Relaxed structures from a DFT study of these cases:
- H2 adsorbed on AlN(0001), with NH2 on three in four of the top Al atoms and NH3 on the rest, carrying the product of N-H* + Mo(NtBu)2(NMe2)2 → N-Mo(NtBu)2(NMe2)* + HNMe2
- the reaction Mo(NtBu)2(NMe2)* + H2 → MoH(NtBu)2* + HNMe2 on AlN(0001), with NH2 on three in four of the top Al atoms and NH3 on the rest, carrying the product of N-H* + Mo(NtBu)2(NMe2)2 → N-Mo(NtBu)2(NMe2)* + HNMe2
- the reaction Mo(NtBu)2(NMe2)* + H2 → MoH(NtBu)(NHtBu)(NMe2)* on AlN(0001), with NH2 on three in four of the top Al atoms and NH3 on the rest, carrying the product of N-H* + Mo(NtBu)2(NMe2)2 → N-Mo(NtBu)2(NMe2)* + HNMe2

They can include metastable forms and reference structures, such as a clean host or a free molecule. Learned potentials proposed many of the starting structures, and made any amorphous part.

A slab (Al48C10H59MoN63), relaxed in r2SCAN+rVV10 with the first 57 atoms held:
181
Lattice="10.7517 0 0 -5.3759 9.3113 0 0 0 32.5" pbc="T T F"
H 1.787 0.009 6
H -0.886 1.552 6
H 1.786 3.095 6
H 7.163 3.113 6
H 4.49 4.656 6
H 1.787 6.216 6
H 7.163 6.199 6
H -0.885 7.759 6
H 1.787 9.303 6
N 7.169 0.002 7.022
N 4.48 1.552 7.023
N 9.854 1.552 7.022
N 1.793 3.106 7.022
N 7.169 3.103 7.022
N -0.896 4.656 7.023
N 4.478 4.656 7.022
N -3.583 6.209 7.023
N 1.793 6.206 7.022
N -0.897 7.76 7.023
N 4.48 7.759 7.023
N -3.583 9.31 7.023
Al 3.621 0.063 7.587
Al 0.896 1.552 7.617
Al 6.199 1.552 7.587
Al 3.62 3.04 7.587
Al -1.755 3.167 7.587
Al 0.823 4.656 7.587
Al 6.272 4.656 7.617
Al -1.755 6.144 7.587
Al 3.62 6.271 7.587
Al 0.896 7.76 7.617
Al 6.199 7.759 7.587
Al 3.621 9.248 7.587
N 3.584 0 9.482
N 8.96 0 9.482
N 0.896 1.552 9.482
N 6.272 1.552 9.482
N -1.792 3.104 9.482
N 3.584 3.104 9.482
N 0.896 4.656 9.482
N 6.272 4.656 9.482
N -1.792 6.208 9.482
N 3.584 6.208 9.482
N -4.48 7.759 9.482
N 0.896 7.759 9.482
Al 1.792 0 10.07
Al 7.168 0 10.07
Al -0.896 1.552 10.07
Al 4.48 1.552 10.07
Al 1.792 3.104 10.07
Al 7.168 3.104 10.07
Al -0.896 4.656 10.07
Al 4.48 4.656 10.07
Al -3.584 6.208 10.07
Al 1.792 6.208 10.07
Al -0.896 7.759 10.07
Al 4.48 7.759 10.07
N 1.786 0.008 11.949
N 1.787 3.098 11.949
N 4.484 4.654 11.948
N 1.792 6.212 11.946
N 7.163 6.203 11.944
N -0.889 7.759 11.943
N 7.17 0 11.956
N -0.893 1.551 11.955
N 4.481 1.555 11.954
N 7.171 3.107 11.955
N -0.897 4.65 11.959
N 4.477 7.762 11.959
Al -1.796 6.212 12.548
Al -1.795 9.307 12.549
Al 8.962 0.008 12.582
Al 0.89 1.555 12.59
Al 6.276 1.555 12.564
Al 3.577 3.109 12.56
Al 8.961 3.092 12.581
Al 0.904 4.658 12.558
Al 6.271 4.655 12.58
Al 3.583 6.202 12.562
Al -4.476 7.758 12.554
Al 0.899 7.76 12.577
N 6.268 1.559 14.449
N 3.572 3.107 14.44
N 0.906 4.664 14.433
N -1.797 6.215 14.419
N 3.587 6.198 14.442
N -4.474 7.755 14.428
N -1.797 9.305 14.421
N 8.966 0.008 14.477
N 0.889 1.559 14.478
N -1.784 3.09 14.478
N 6.269 4.654 14.458
N 0.902 7.762 14.454
Al 4.467 1.546 14.966
Al -0.894 4.669 14.961
Al 4.491 7.751 14.983
Al 7.155 0.007 15.075
Al 1.785 3.11 15.081
Al 7.166 3.111 15.087
Al 4.483 4.645 15.076
Al -3.581 6.208 15.065
Al 1.798 6.217 15.072
Al -0.897 7.757 15.056
Al -3.585 9.309 15.057
Al -0.874 1.552 15.155
N 7.045 0.011 16.916
N 4.369 1.539 16.903
N 1.693 3.174 16.937
N 7.221 3.204 16.926
N 4.487 4.524 16.941
N -0.829 4.763 16.875
N 7.113 6.196 16.927
N 1.88 6.277 16.938
N 4.534 7.631 16.921
N -0.874 7.698 16.918
N -3.518 9.294 16.901
H 8.869 0.902 17.041
N 9.756 1.434 17.043
H -0.807 5.766 17.148
H 3.484 1.057 17.165
H 4.38 2.523 17.221
H 0.03 4.279 17.186
H 7.189 5.214 17.206
H 5.378 7.083 17.186
H 3.668 7.152 17.225
H -0.07 8.254 17.213
H 5.158 1.022 17.29
H -1.634 4.316 17.311
H 5.313 4.946 17.35
H 1.827 5.344 17.339
H 1.076 6.75 17.337
H -1.667 8.179 17.33
H -3.627 8.367 17.298
H 1.133 0.519 17.363
H 1.413 2.324 17.409
H 7.925 2.645 17.386
H 2.546 3.456 17.405
H 3.721 5.027 17.376
H -2.848 6.638 17.384
H 4.595 8.554 17.351
H 7.115 0.838 17.492
H 6.388 3.226 17.497
H 2.02 8.542 17.456
Mo -0.873 1.711 19.016
H -2.635 8.791 19.229
H 0.79 8.785 19.334
H 3.266 1.916 19.472
H 0.859 4.122 19.512
H -0.287 5.472 19.536
N -1.161 3.556 19.648
H -2.678 5.021 19.552
H 2.888 7.441 19.616
N 8.532 0.816 19.703
N 0.7 1.267 19.668
H 7.514 3.379 19.914
C -0.076 4.473 19.946
C 8.317 4.093 20.091
H 5.945 0.98 20.238
H -3.949 8.049 20.156
C -3.124 8.764 20.202
C 0.961 9.273 20.294
C 2.884 1.86 20.493
C 1.737 0.846 20.578
C 3.027 7.878 20.608
C 2.453 9.298 20.653
H 2.542 2.852 20.79
H 4.095 7.894 20.834
H -2.403 8.419 20.948
H 0.056 4.585 21.033
H 0.4 8.729 21.058
H 3.701 1.561 21.154
H -2.405 4.334 21.164
H 2.521 7.24 21.336
C 1.181 0.816 22.006
H 0.41 0.049 22.092
C 7.997 0.592 22.052
H 7.584 1.603 22.075
H 9.051 0.648 22.32
H 0.74 1.782 22.262
H 1.975 0.589 22.721
H 2.097 9.297 22.795

A slab (Al48C10H61MoN63), relaxed in r2SCAN+rVV10 with the first 57 atoms held:
183
Lattice="10.7517 0 0 -5.3759 9.3113 0 0 0 32.5" pbc="T T F"
H 1.787 0.009 6
H -0.886 1.552 6
H 1.786 3.095 6
H 7.163 3.113 6
H 4.49 4.656 6
H 1.787 6.216 6
H 7.163 6.199 6
H -0.885 7.759 6
H 1.787 9.303 6
N 7.169 0.002 7.022
N 4.48 1.552 7.023
N 9.854 1.552 7.022
N 1.793 3.106 7.022
N 7.169 3.103 7.022
N -0.896 4.656 7.023
N 4.478 4.656 7.022
N -3.583 6.209 7.023
N 1.793 6.206 7.022
N -0.897 7.76 7.023
N 4.48 7.759 7.023
N -3.583 9.31 7.023
Al 3.621 0.063 7.587
Al 0.896 1.552 7.617
Al 6.199 1.552 7.587
Al 3.62 3.04 7.587
Al -1.755 3.167 7.587
Al 0.823 4.656 7.587
Al 6.272 4.656 7.617
Al -1.755 6.144 7.587
Al 3.62 6.271 7.587
Al 0.896 7.76 7.617
Al 6.199 7.759 7.587
Al 3.621 9.248 7.587
N 3.584 0 9.482
N 8.96 0 9.482
N 0.896 1.552 9.482
N 6.272 1.552 9.482
N -1.792 3.104 9.482
N 3.584 3.104 9.482
N 0.896 4.656 9.482
N 6.272 4.656 9.482
N -1.792 6.208 9.482
N 3.584 6.208 9.482
N -4.48 7.759 9.482
N 0.896 7.759 9.482
Al 1.792 0 10.07
Al 7.168 0 10.07
Al -0.896 1.552 10.07
Al 4.48 1.552 10.07
Al 1.792 3.104 10.07
Al 7.168 3.104 10.07
Al -0.896 4.656 10.07
Al 4.48 4.656 10.07
Al -3.584 6.208 10.07
Al 1.792 6.208 10.07
Al -0.896 7.759 10.07
Al 4.48 7.759 10.07
N 1.786 0.008 11.949
N 1.787 3.098 11.949
N 4.484 4.654 11.948
N 1.792 6.212 11.946
N 7.163 6.202 11.944
N -0.889 7.759 11.943
N 7.17 0 11.956
N -0.893 1.551 11.954
N 4.481 1.555 11.954
N 7.171 3.107 11.955
N -0.897 4.65 11.959
N 4.476 7.762 11.958
Al -1.796 6.212 12.548
Al -1.795 9.307 12.549
Al 8.961 0.008 12.582
Al 0.889 1.555 12.59
Al 6.276 1.554 12.565
Al 3.577 3.109 12.56
Al 8.961 3.092 12.581
Al 0.903 4.658 12.557
Al 6.271 4.654 12.58
Al 3.583 6.202 12.562
Al -4.476 7.758 12.553
Al 0.899 7.76 12.577
N 6.268 1.559 14.449
N 3.572 3.107 14.44
N 0.906 4.664 14.432
N -1.797 6.215 14.419
N 3.587 6.198 14.442
N -4.474 7.755 14.427
N -1.797 9.305 14.42
N 8.966 0.007 14.478
N 0.889 1.559 14.478
N -1.784 3.089 14.478
N 6.269 4.654 14.458
N 0.902 7.761 14.454
Al 4.466 1.546 14.966
Al -0.894 4.669 14.962
Al 4.491 7.75 14.983
Al 7.155 0.007 15.075
Al 1.784 3.11 15.081
Al 7.166 3.111 15.088
Al 4.483 4.645 15.076
Al -3.581 6.208 15.065
Al 1.798 6.217 15.072
Al -0.897 7.757 15.056
Al -3.586 9.308 15.055
Al -0.874 1.551 15.156
N 7.044 0.014 16.916
N 4.366 1.539 16.903
N 1.692 3.177 16.936
N 7.22 3.204 16.926
N 4.488 4.525 16.941
N -0.828 4.759 16.875
N 7.113 6.196 16.927
N 1.88 6.279 16.938
N 4.533 7.631 16.921
N -0.873 7.698 16.918
N -3.52 9.297 16.899
H 8.868 0.904 17.043
N 9.756 1.434 17.045
H -0.805 5.761 17.15
H 3.48 1.06 17.165
H 4.38 2.523 17.221
H 0.032 4.274 17.183
H 7.191 5.214 17.205
H 5.377 7.085 17.187
H 3.667 7.152 17.224
H -0.07 8.256 17.212
H 5.154 1.021 17.291
H -1.633 4.311 17.311
H 5.314 4.951 17.348
H 1.826 5.348 17.341
H 1.076 6.754 17.336
H -1.667 8.176 17.332
H -3.621 8.372 17.302
H 4.593 8.555 17.35
H 1.127 0.519 17.357
H 1.416 2.328 17.411
H 7.922 2.646 17.391
H 2.544 3.463 17.403
H 3.722 5.026 17.378
H -2.848 6.638 17.383
H 7.109 0.845 17.486
H 6.386 3.234 17.495
H 2.023 8.55 17.461
Mo -0.869 1.707 19.018
H -2.567 8.875 19.207
H 0.798 8.782 19.338
H 3.258 2.013 19.49
H 0.83 4.139 19.518
H -2.724 4.986 19.538
H -0.333 5.474 19.531
H 2.888 7.42 19.587
N 8.547 0.795 19.705
N 0.713 1.284 19.662
N -1.183 3.547 19.65
H 7.496 3.34 19.922
C -0.111 4.48 19.947
C 8.287 4.068 20.088
H -3.862 8.078 20.114
C -3.06 8.817 20.176
H 5.964 0.961 20.272
C 0.978 9.252 20.306
C 2.877 1.925 20.509
C 1.758 0.877 20.572
C 3.041 7.845 20.582
C 2.474 9.267 20.651
H 2.506 2.901 20.826
H 4.112 7.853 20.795
H -2.332 8.483 20.92
H 0.015 4.599 21.034
H 0.423 8.695 21.065
H 3.701 1.636 21.166
H -2.437 4.323 21.158
H 2.542 7.201 21.31
C 1.196 0.807 21.995
H 0.45 0.014 22.065
C 8.032 0.541 22.057
H 7.63 1.555 22.094
H 9.089 0.581 22.318
H 0.724 1.754 22.263
H 1.994 0.595 22.712
H 2.131 9.242 22.795
H -1.075 3.798 23.517
H -1.284 3.093 23.618

A slab (Al48C10H59MoN63), relaxed in r2SCAN+rVV10 with the first 57 atoms held:
181
Lattice="10.7517 0 0 -5.3759 9.3113 0 0 0 32.5" pbc="T T F"
H 1.787 0.009 6
H -0.886 1.552 6
H 1.786 3.095 6
H 7.163 3.113 6
H 4.49 4.656 6
H 1.787 6.216 6
H 7.163 6.199 6
H -0.885 7.759 6
H 1.787 9.303 6
N 7.169 0.002 7.022
N 4.48 1.552 7.023
N 9.854 1.552 7.022
N 1.793 3.106 7.022
N 7.169 3.103 7.022
N -0.896 4.656 7.023
N 4.478 4.656 7.022
N -3.583 6.209 7.023
N 1.793 6.206 7.022
N -0.897 7.76 7.023
N 4.48 7.759 7.023
N -3.583 9.31 7.023
Al 3.621 0.063 7.587
Al 0.896 1.552 7.617
Al 6.199 1.552 7.587
Al 3.62 3.04 7.587
Al -1.755 3.167 7.587
Al 0.823 4.656 7.587
Al 6.272 4.656 7.617
Al -1.755 6.144 7.587
Al 3.62 6.271 7.587
Al 0.896 7.76 7.617
Al 6.199 7.759 7.587
Al 3.621 9.248 7.587
N 3.584 0 9.482
N 8.96 0 9.482
N 0.896 1.552 9.482
N 6.272 1.552 9.482
N -1.792 3.104 9.482
N 3.584 3.104 9.482
N 0.896 4.656 9.482
N 6.272 4.656 9.482
N -1.792 6.208 9.482
N 3.584 6.208 9.482
N -4.48 7.759 9.482
N 0.896 7.759 9.482
Al 1.792 0 10.07
Al 7.168 0 10.07
Al -0.896 1.552 10.07
Al 4.48 1.552 10.07
Al 1.792 3.104 10.07
Al 7.168 3.104 10.07
Al -0.896 4.656 10.07
Al 4.48 4.656 10.07
Al -3.584 6.208 10.07
Al 1.792 6.208 10.07
Al -0.896 7.759 10.07
Al 4.48 7.759 10.07
N 4.484 4.654 11.945
N 1.789 6.21 11.948
N 7.164 6.207 11.95
N -0.892 7.76 11.948
N 1.788 0.007 11.951
N -0.892 1.552 11.951
N 4.481 1.552 11.954
N 1.788 3.097 11.95
N 7.172 3.11 11.952
N -0.898 4.654 11.958
N 4.479 7.761 11.961
N 1.794 9.307 11.95
Al 8.961 0.009 12.572
Al 0.89 1.552 12.593
Al 6.28 1.553 12.554
Al -1.788 3.095 12.572
Al 3.579 3.108 12.558
Al 0.901 4.654 12.561
Al 6.271 4.657 12.576
Al -1.794 6.212 12.56
Al 3.581 6.199 12.559
Al -4.475 7.763 12.565
Al 0.897 7.759 12.578
Al -1.796 9.307 12.559
N 6.282 1.557 14.43
N 3.582 3.103 14.437
N 0.901 4.65 14.437
N -1.794 6.213 14.439
N 3.582 6.193 14.437
N -4.476 7.768 14.448
N -1.797 9.309 14.439
N 8.962 0.011 14.462
N 0.88 1.551 14.477
N -1.781 3.097 14.465
N 6.269 4.659 14.452
N 0.898 7.759 14.456
Al 4.486 1.548 14.96
Al -0.889 4.663 14.983
Al 4.476 7.754 14.975
Al 1.793 0.005 15.085
Al 7.161 0.001 15.07
Al 9.844 1.558 15.139
Al 1.794 3.095 15.079
Al 7.174 3.113 15.061
Al 4.484 4.643 15.072
Al -3.588 6.213 15.067
Al 1.79 6.207 15.067
Al -0.892 7.758 15.077
N 7.061 0.015 16.923
N 4.589 1.528 16.894
N 1.862 3.139 16.911
N 7.278 3.225 16.887
N 4.534 4.513 16.939
N -0.865 4.738 16.923
N 1.858 6.223 16.932
N 7.073 6.211 16.926
N 4.425 7.597 16.897
N -0.878 7.688 16.94
N -3.601 9.247 16.93
H 0.13 0.959 16.995
N -0.776 1.478 17.031
H 3.57 7.054 17.144
H 5.465 1.033 17.163
H 4.597 2.513 17.208
H 7.202 5.234 17.196
H -0.871 5.741 17.199
H 5.277 7.088 17.193
H 7.686 0.696 17.336
H 3.795 1.038 17.299
H -1.703 4.272 17.286
H -0.03 4.279 17.292
H 5.323 5.025 17.321
H 1.837 5.255 17.256
H -1.713 8.147 17.299
H -0.109 8.237 17.317
H 7.886 2.631 17.431
H 2.738 3.291 17.386
H 6.419 3.314 17.411
H 3.729 4.926 17.399
H -2.919 6.698 17.387
H 1.043 6.651 17.358
H -3.863 8.415 17.44
H 1.925 8.441 17.355
H 4.377 8.489 17.388
H 1.247 2.627 17.527
H 1.882 0.702 17.579
Mo 9.88 1.47 19.003
H 3.389 2.381 19.232
H 7.773 5.082 19.192
H 6.039 3.287 19.444
H 2.519 7.575 19.53
N 8.624 2.522 19.633
H 1.792 4.251 19.644
H 4.906 7.032 19.617
N 0.737 1.791 19.653
N 4.088 8.977 19.691
H 2.004 9.257 19.739
H -4.664 8.338 19.823
H 3.16 0.804 20.016
C 2.752 8.525 20.036
C 5.087 8.006 20.097
C 3.108 1.886 20.162
C -2.577 4.856 20.179
H -1.507 5.069 20.18
C 6.419 3.08 20.446
C 7.917 3.39 20.544
C 1.701 2.306 20.595
C 1.611 3.835 20.637
H 6.237 2.028 20.674
H 3.837 2.168 20.924
H -3.065 5.513 20.904
H 0.619 4.149 20.967
H 2.669 8.35 21.119
H 5.857 3.694 21.155
H 5.056 7.845 21.185
H 2.355 4.242 21.327
H 1.481 0.623 21.944
C 1.403 1.711 21.978
C 8.398 3.118 21.973
H -1.299 3.379 22.072
H 8.279 2.06 22.217
H 0.394 1.971 22.296
H 2.115 2.087 22.717
H 7.825 3.712 22.689

A slab (Al48C8H54MoN62), relaxed in r2SCAN+rVV10 with the first 57 atoms held:
173
Lattice="10.7517 0 0 -5.3759 9.3113 0 0 0 32.5" pbc="T T F"
H 1.787 0.009 6
H -0.886 1.552 6
H 1.786 3.095 6
H 7.163 3.113 6
H 4.49 4.656 6
H 1.787 6.216 6
H 7.163 6.199 6
H -0.885 7.759 6
H 1.787 9.303 6
N 7.169 0.002 7.022
N 4.48 1.552 7.023
N 9.854 1.552 7.022
N 1.793 3.106 7.022
N 7.169 3.103 7.022
N -0.896 4.656 7.023
N 4.478 4.656 7.022
N -3.583 6.209 7.023
N 1.793 6.206 7.022
N -0.897 7.76 7.023
N 4.48 7.759 7.023
N -3.583 9.31 7.023
Al 3.621 0.063 7.587
Al 0.896 1.552 7.617
Al 6.199 1.552 7.587
Al 3.62 3.04 7.587
Al -1.755 3.167 7.587
Al 0.823 4.656 7.587
Al 6.272 4.656 7.617
Al -1.755 6.144 7.587
Al 3.62 6.271 7.587
Al 0.896 7.76 7.617
Al 6.199 7.759 7.587
Al 3.621 9.248 7.587
N 3.584 0 9.482
N 8.96 0 9.482
N 0.896 1.552 9.482
N 6.272 1.552 9.482
N -1.792 3.104 9.482
N 3.584 3.104 9.482
N 0.896 4.656 9.482
N 6.272 4.656 9.482
N -1.792 6.208 9.482
N 3.584 6.208 9.482
N -4.48 7.759 9.482
N 0.896 7.759 9.482
Al 1.792 0 10.07
Al 7.168 0 10.07
Al -0.896 1.552 10.07
Al 4.48 1.552 10.07
Al 1.792 3.104 10.07
Al 7.168 3.104 10.07
Al -0.896 4.656 10.07
Al 4.48 4.656 10.07
Al -3.584 6.208 10.07
Al 1.792 6.208 10.07
Al -0.896 7.759 10.07
Al 4.48 7.759 10.07
N 1.788 3.098 11.948
N 4.484 4.654 11.946
N 1.79 6.211 11.948
N 7.164 6.206 11.948
N -0.89 7.76 11.947
N 1.787 0.005 11.951
N -0.894 1.551 11.954
N 4.482 1.553 11.954
N 7.171 3.109 11.952
N -0.898 4.653 11.958
N 4.478 7.761 11.96
N 1.795 9.307 11.953
Al 8.96 0.006 12.577
Al 0.892 1.553 12.585
Al 6.28 1.553 12.559
Al 3.58 3.108 12.556
Al 8.961 3.097 12.572
Al 0.901 4.655 12.559
Al 6.271 4.656 12.578
Al -1.796 6.213 12.558
Al 3.581 6.2 12.561
Al -4.477 7.76 12.563
Al 0.897 7.76 12.581
Al -1.794 9.307 12.555
N 6.28 1.556 14.436
N 3.58 3.103 14.435
N 0.902 4.651 14.435
N -1.796 6.214 14.435
N 3.583 6.193 14.439
N -4.48 7.761 14.445
N -1.796 9.31 14.433
N 8.962 0.007 14.472
N 0.885 1.554 14.466
N -1.783 3.099 14.467
N 6.269 4.655 14.453
N 0.898 7.76 14.458
Al 4.482 1.549 14.961
Al -0.889 4.668 14.979
Al 4.478 7.748 14.99
Al 1.791 0 15.065
Al 7.157 0.001 15.087
Al -0.901 1.56 15.111
Al 1.796 3.097 15.075
Al 7.172 3.111 15.073
Al 4.484 4.642 15.073
Al 1.79 6.208 15.069
Al 7.164 6.209 15.072
Al -0.895 7.76 15.075
N 7.025 0.028 16.933
N 4.55 1.536 16.899
N 1.839 3.141 16.915
N 7.269 3.209 16.898
N 4.529 4.504 16.934
N -0.838 4.757 16.913
N 1.866 6.236 16.927
N 7.075 6.201 16.929
N 4.414 7.59 16.92
N -0.887 7.684 16.935
N -3.644 9.233 16.899
H 0.112 0.869 16.983
N -0.763 1.452 17.014
H 5.408 1.021 17.181
H 4.57 2.522 17.213
H 7.199 5.225 17.21
H -0.844 5.768 17.175
H 3.549 7.05 17.153
H 5.258 7.081 17.23
H 3.737 1.06 17.281
H -1.655 4.299 17.321
H 0.015 4.315 17.266
H 5.326 4.998 17.323
H 1.844 5.283 17.288
H -1.723 8.128 17.308
H -0.118 8.237 17.308
H 7.52 0.793 17.371
H 7.937 2.692 17.45
H 2.706 3.301 17.404
H 3.733 4.922 17.403
H -2.92 6.691 17.391
H 1.078 6.695 17.369
H -3.87 8.386 17.401
H 1.945 8.505 17.428
H 4.36 8.484 17.403
H 1.246 2.567 17.494
H 6.427 3.275 17.451
H 1.856 0.661 17.573
Mo -0.859 1.539 18.946
H -2.536 5.397 19.224
H 3.205 0.256 19.326
H 9.048 0.131 19.45
H 2.909 2.733 19.609
N 8.86 2.776 19.647
H 6.379 3.78 19.639
N 0.685 1.235 19.733
H -0.979 5.25 20.064
C -2.06 5.144 20.171
H -3.173 8.437 20.245
C 2.74 0.075 20.296
C 2.51 2.557 20.611
C 6.801 3.553 20.619
C 8.327 3.719 20.6
C 1.779 1.212 20.672
H 6.537 2.528 20.883
H 1.827 3.372 20.856
H -2.404 5.858 20.924
H -1.84 9.299 21.04
H 3.342 2.569 21.318
H 6.357 4.232 21.351
C -1.847 3.434 21.988
H -0.766 3.579 21.977
H 0.682 0.026 22.113
C 1.232 0.968 22.082
H 8.696 2.404 22.281
H 0.553 1.77 22.37
H -2.28 4.108 22.731
H 2.05 0.921 22.806

A slab (Al48C10H61MoN63), relaxed in r2SCAN+rVV10 with the first 57 atoms held:
183
Lattice="10.7517 0 0 -5.3759 9.3113 0 0 0 32.5" pbc="T T F"
H 1.787 0.009 6
H -0.886 1.552 6
H 1.786 3.095 6
H 7.163 3.113 6
H 4.49 4.656 6
H 1.787 6.216 6
H 7.163 6.199 6
H -0.885 7.759 6
H 1.787 9.303 6
N 7.169 0.002 7.022
N 4.48 1.552 7.023
N 9.854 1.552 7.022
N 1.793 3.106 7.022
N 7.169 3.103 7.022
N -0.896 4.656 7.023
N 4.478 4.656 7.022
N -3.583 6.209 7.023
N 1.793 6.206 7.022
N -0.897 7.76 7.023
N 4.48 7.759 7.023
N -3.583 9.31 7.023
Al 3.621 0.063 7.587
Al 0.896 1.552 7.617
Al 6.199 1.552 7.587
Al 3.62 3.04 7.587
Al -1.755 3.167 7.587
Al 0.823 4.656 7.587
Al 6.272 4.656 7.617
Al -1.755 6.144 7.587
Al 3.62 6.271 7.587
Al 0.896 7.76 7.617
Al 6.199 7.759 7.587
Al 3.621 9.248 7.587
N 3.584 0 9.482
N 8.96 0 9.482
N 0.896 1.552 9.482
N 6.272 1.552 9.482
N -1.792 3.104 9.482
N 3.584 3.104 9.482
N 0.896 4.656 9.482
N 6.272 4.656 9.482
N -1.792 6.208 9.482
N 3.584 6.208 9.482
N -4.48 7.759 9.482
N 0.896 7.759 9.482
Al 1.792 0 10.07
Al 7.168 0 10.07
Al -0.896 1.552 10.07
Al 4.48 1.552 10.07
Al 1.792 3.104 10.07
Al 7.168 3.104 10.07
Al -0.896 4.656 10.07
Al 4.48 4.656 10.07
Al -3.584 6.208 10.07
Al 1.792 6.208 10.07
Al -0.896 7.759 10.07
Al 4.48 7.759 10.07
N 1.786 0.007 11.949
N 1.787 3.098 11.948
N 4.484 4.654 11.948
N 1.792 6.212 11.945
N 7.163 6.202 11.943
N -0.888 7.759 11.944
N 7.17 0 11.956
N -0.893 1.551 11.954
N 4.481 1.554 11.954
N 7.171 3.107 11.956
N -0.897 4.65 11.959
N 4.476 7.762 11.958
Al -1.796 6.212 12.548
Al -1.794 9.307 12.549
Al 8.961 0.008 12.583
Al 0.889 1.555 12.589
Al 6.277 1.554 12.565
Al 3.577 3.108 12.558
Al 8.961 3.092 12.581
Al 0.904 4.657 12.556
Al 6.271 4.654 12.58
Al 3.583 6.202 12.561
Al -4.476 7.758 12.553
Al 0.9 7.76 12.577
N 3.572 3.106 14.438
N 0.907 4.664 14.431
N -1.798 6.216 14.419
N 3.587 6.199 14.441
N -4.474 7.754 14.427
N -1.796 9.305 14.42
N 8.966 0.008 14.478
N 0.889 1.558 14.476
N 6.268 1.559 14.45
N -1.783 3.089 14.477
N 6.269 4.653 14.458
N 0.902 7.762 14.455
Al 4.466 1.546 14.967
Al -0.893 4.669 14.959
Al 4.491 7.751 14.983
Al 7.156 0.007 15.077
Al 1.784 3.11 15.079
Al 7.167 3.111 15.088
Al 4.481 4.644 15.072
Al -3.582 6.207 15.066
Al 1.798 6.216 15.071
Al -0.897 7.758 15.056
Al -3.585 9.308 15.052
Al -0.873 1.552 15.156
N 7.046 0.011 16.919
N 4.364 1.542 16.904
N 1.691 3.172 16.935
N 7.224 3.205 16.927
N 4.487 4.522 16.934
N -0.829 4.761 16.872
N 7.113 6.193 16.93
N 1.88 6.278 16.937
N 4.534 7.63 16.921
N -0.872 7.7 16.917
N -3.524 9.303 16.896
H 8.877 0.906 17.05
N 9.764 1.436 17.044
H -0.803 5.762 17.148
H 3.476 1.063 17.164
H 4.376 2.527 17.22
H 0.026 4.27 17.183
H 7.195 5.21 17.204
H 5.377 7.083 17.187
H 3.668 7.151 17.226
H -0.069 8.257 17.211
H 1.104 0.511 17.34
H 5.151 1.024 17.296
H -1.639 4.317 17.302
H 5.319 4.934 17.342
H 1.827 5.347 17.342
H 1.075 6.751 17.334
H -1.666 8.175 17.335
H -3.609 8.379 17.305
H 1.448 2.307 17.401
H 7.922 2.638 17.387
H 2.542 3.474 17.395
H 3.73 5.026 17.382
H -2.845 6.635 17.383
H 4.594 8.554 17.351
H 7.116 0.839 17.493
H 6.388 3.223 17.495
H 2.02 8.543 17.459
Mo -0.852 1.728 19.017
H -2.542 8.885 19.201
H 0.778 8.865 19.344
H 3.245 2.028 19.539
H 0.919 4.112 19.502
H -2.594 5.072 19.536
H -0.206 5.479 19.515
N -1.109 3.578 19.644
H 5.65 5.717 19.639
H 2.86 7.487 19.61
N 8.538 0.859 19.708
N 0.713 1.264 19.672
H 7.561 3.444 19.897
C -0.01 4.481 19.934
C -2.374 4.14 20.078
H 5.155 5.471 20.14
H -3.844 8.057 20.07
C -3.049 8.8 20.161
C 6.335 0.033 20.307
H 5.957 1.056 20.261
C 1.752 0.845 20.582
C 2.862 1.905 20.554
C 3.009 7.92 20.603
C 7.829 0.035 20.659
H 4.079 7.923 20.819
H 2.481 2.867 20.9
H -2.33 8.452 20.908
H 0.123 4.601 21.019
H 0.394 8.801 21.069
H 3.688 1.602 21.203
H -2.348 4.385 21.15
H 2.504 7.283 21.334
C 1.178 0.738 21.999
H -4.942 9.252 22.043
C 8.014 0.629 22.06
H 7.62 1.647 22.091
H 9.07 0.663 22.324
H 0.699 1.677 22.286
H 1.97 0.511 22.717
H 7.483 0.028 22.802
